Relaxed crystal structures

AgInSi2AsP3 (P1), relaxed in r2SCAN:
{"group": "P1", "cell": {"a": 5.642, "b": 5.681, "c": 6.683, "alpha": 115.65, "beta": 65.17, "gamma": 89.96}, "sites": [["Ag", "1a", 0, 0, 0], ["In", "1a", 0.7579, 0.7785, 0.5194], ["Si", "1a", 0.265, 0.2706, 0.5205], ["Si", "1a", 0.5176, 0.526, 0.0116], ["As", "1a", 0.1776, 0.3762, 0.2494], ["P", "1a", 0.38, 0.6125, 0.7726], ["P", "1a", 0.6005, 0.8992, 0.2607], ["P", "1a", 0.8908, 0.1941, 0.7736]]}

AgGaSi2AsP3 (P1), relaxed in r2SCAN:
{"group": "P1", "cell": {"a": 5.481, "b": 5.502, "c": 6.623, "alpha": 115.03, "beta": 65.65, "gamma": 90.12}, "sites": [["Ag", "1a", 0, 0, 0], ["Ga", "1a", 0.7531, 0.7809, 0.5186], ["Si", "1a", 0.2626, 0.2706, 0.5192], ["Si", "1a", 0.5163, 0.5259, 0.0102], ["As", "1a", 0.1531, 0.3956, 0.2612], ["P", "1a", 0.3939, 0.6226, 0.7618], ["P", "1a", 0.6078, 0.8943, 0.2695], ["P", "1a", 0.8818, 0.1731, 0.7627]]}

AgSi2AsP2 (Imm2), relaxed in r2SCAN:
{"group": "Imm2", "cell": {"a": 11.536, "b": 3.723, "c": 5.628}, "sites": [["Ag", "2a", 0, 0, 0], ["Si", "4c", 0.3302, 0, 0.0327], ["As", "2b", 0, 0.5, 0.3182], ["P", "4c", 0.1805, 0, 0.7701]]}

AgSi2AsP2 (Cc), relaxed in r2SCAN:
{"group": "Cc", "cell": {"a": 6.662, "b": 11.675, "c": 6.536, "beta": 107.92}, "sites": [["Ag", "4a", 0, 0.0942, 0], ["Si", "4a", -0.0052, 0.4173, -0.0305], ["Si", "4a", -0.0227, 0.7426, -0.0339], ["As", "4a", 0.3563, 0.4041, 0.0915], ["P", "4a", 0.3811, 0.0791, 0.0998], ["P", "4a", 0.3452, 0.7678, 0.0949]]}

AgGaGe2AsP3 (P1), relaxed in r2SCAN:
{"group": "P1", "cell": {"a": 5.568, "b": 5.582, "c": 6.771, "alpha": 114.74, "beta": 65.76, "gamma": 90.21}, "sites": [["Ag", "1a", 0, 0, 0], ["Ga", "1a", 0.7519, 0.7842, 0.5207], ["Ge", "1a", 0.262, 0.2727, 0.5195], ["Ge", "1a", 0.5139, 0.5276, 0.013], ["As", "1a", 0.1375, 0.3974, 0.2625], ["P", "1a", 0.3928, 0.6383, 0.7642], ["P", "1a", 0.6207, 0.8956, 0.2704], ["P", "1a", 0.8796, 0.1628, 0.7654]]}

AgGa2Si2AsP4 (C2), relaxed in r2SCAN:
{"group": "I2", "cell": {"a": 8.473, "b": 5.479, "c": 8.716, "beta": 91.3}, "sites": [["Ag", "2a", 0, 0, 0], ["Ga", "4c", 0.203, 0.0204, 0.3954], ["Si", "4c", 0.6058, -0.0159, 0.2019], ["As", "2b", 0.5, 0.2382, 0], ["P", "4c", 0.0965, 0.2764, 0.2047], ["P", "4c", 0.7969, 0.7375, 0.1135]]}

AgGa2Si2AsP4 (P1), relaxed in r2SCAN:
{"group": "P1", "cell": {"a": 6.746, "b": 5.481, "c": 6.567, "alpha": 65.52, "beta": 100.82, "gamma": 113.95}, "sites": [["Ag", "1a", 0, 0, 0], ["Ga", "1a", 0.204, 0.4218, 0.4239], ["Ga", "1a", 0.7951, 0.6078, 0.6189], ["Si", "1a", 0.4016, 0.8005, 0.8172], ["Si", "1a", 0.5846, 0.1982, 0.214], ["As", "1a", 0.8899, 0.0751, 0.3159], ["P", "1a", 0.109, 0.4917, 0.714], ["P", "1a", 0.3159, 0.8577, 0.1084], ["P", "1a", 0.4961, 0.2395, 0.5189], ["P", "1a", 0.6743, 0.6297, 0.9239]]}

AgZnSi3AsP4 (P1), relaxed in r2SCAN:
{"group": "P1", "cell": {"a": 6.648, "b": 5.438, "c": 6.557, "alpha": 65.34, "beta": 100.85, "gamma": 113.95}, "sites": [["Ag", "1a", 0, 0, 0], ["Zn", "1a", 0.1907, 0.4119, 0.4113], ["Si", "1a", 0.8087, 0.6205, 0.6036], ["Si", "1a", 0.4069, 0.7932, 0.812], ["Si", "1a", 0.6021, 0.1758, 0.1984], ["As", "1a", 0.5084, 0.2503, 0.5016], ["P", "1a", 0.8966, 0.0514, 0.318], ["P", "1a", 0.1041, 0.492, 0.7027], ["P", "1a", 0.3182, 0.8473, 0.0983], ["P", "1a", 0.6877, 0.6204, 0.9058]]}

AgGa2Si2AsP4 (P1), relaxed in r2SCAN:
{"group": "P1", "cell": {"a": 6.681, "b": 5.478, "c": 6.652, "alpha": 65.52, "beta": 100.07, "gamma": 114.21}, "sites": [["Ag", "1a", 0, 0, 0], ["Ga", "1a", 0.1982, 0.4215, 0.4022], ["Ga", "1a", 0.4145, 0.7895, 0.8096], ["Si", "1a", 0.8134, 0.6158, 0.5983], ["Si", "1a", 0.6086, 0.1835, 0.1938], ["As", "1a", 0.5146, 0.2602, 0.4912], ["P", "1a", 0.9001, 0.0531, 0.3149], ["P", "1a", 0.0991, 0.4775, 0.6955], ["P", "1a", 0.321, 0.859, 0.099], ["P", "1a", 0.7033, 0.6144, 0.9013]]}

AgGa2Si2AsP4 (P21), relaxed in r2SCAN:
{"group": "P2_1", "cell": {"a": 6.668, "b": 6.342, "c": 10.113, "beta": 109.22}, "sites": [["Ag", "2a", 0.7312, 0, 0.7981], ["Ga", "2a", 0.9246, -0.0015, 0.1927], ["Ga", "2a", 0.1517, -0.022, 0.6137], ["Si", "2a", 0.3486, -0.0114, 0.0046], ["Si", "2a", 0.5187, -0.0093, 0.3964], ["P", "2a", 0.732, 0.3857, 0.8034], ["P", "2a", 0.9095, 0.3687, 0.1829], ["As", "2a", 0.1428, 0.3649, 0.5961], ["P", "2a", 0.3436, 0.349, -0.0032], ["P", "2a", 0.5333, 0.3494, 0.4144]]}

AgGa2Si2AsP4 (C2), relaxed in r2SCAN:
{"group": "C2", "cell": {"a": 12.312, "b": 5.42, "c": 12.089, "beta": 91.35}, "sites": [["Ag", "4c", 0.6, 0, 0.1955], ["Ga", "2a", 0, 0.0047, 0], ["Ga", "4c", 0.1936, 0.0091, 0.393], ["Ga", "2b", 0, 0.5409, 0.5], ["Si", "4c", 0.2985, 0.0026, 0.0972], ["Si", "4c", 0.8976, -0.0024, 0.2914], ["As", "4c", 0.8482, 0.2548, 0.4445], ["P", "4c", 0.6543, 0.2615, 0.0431], ["P", "4c", 0.9409, 0.2524, 0.1481], ["P", "4c", 0.2558, 0.2442, 0.2448], ["P", "4c", 0.5434, 0.2744, 0.3426]]}

AgGaSi2As4 (I-42m), relaxed in r2SCAN:
{"group": "I-42m", "cell": {"a": 5.579, "c": 11.489}, "sites": [["Ag", "2a", 0, 0, 0], ["Ga", "2b", 0, 0, 0.5], ["Si", "4d", 0, 0.5, 0.25], ["As", "8i", 0.2549, 0.2549, 0.13]]}
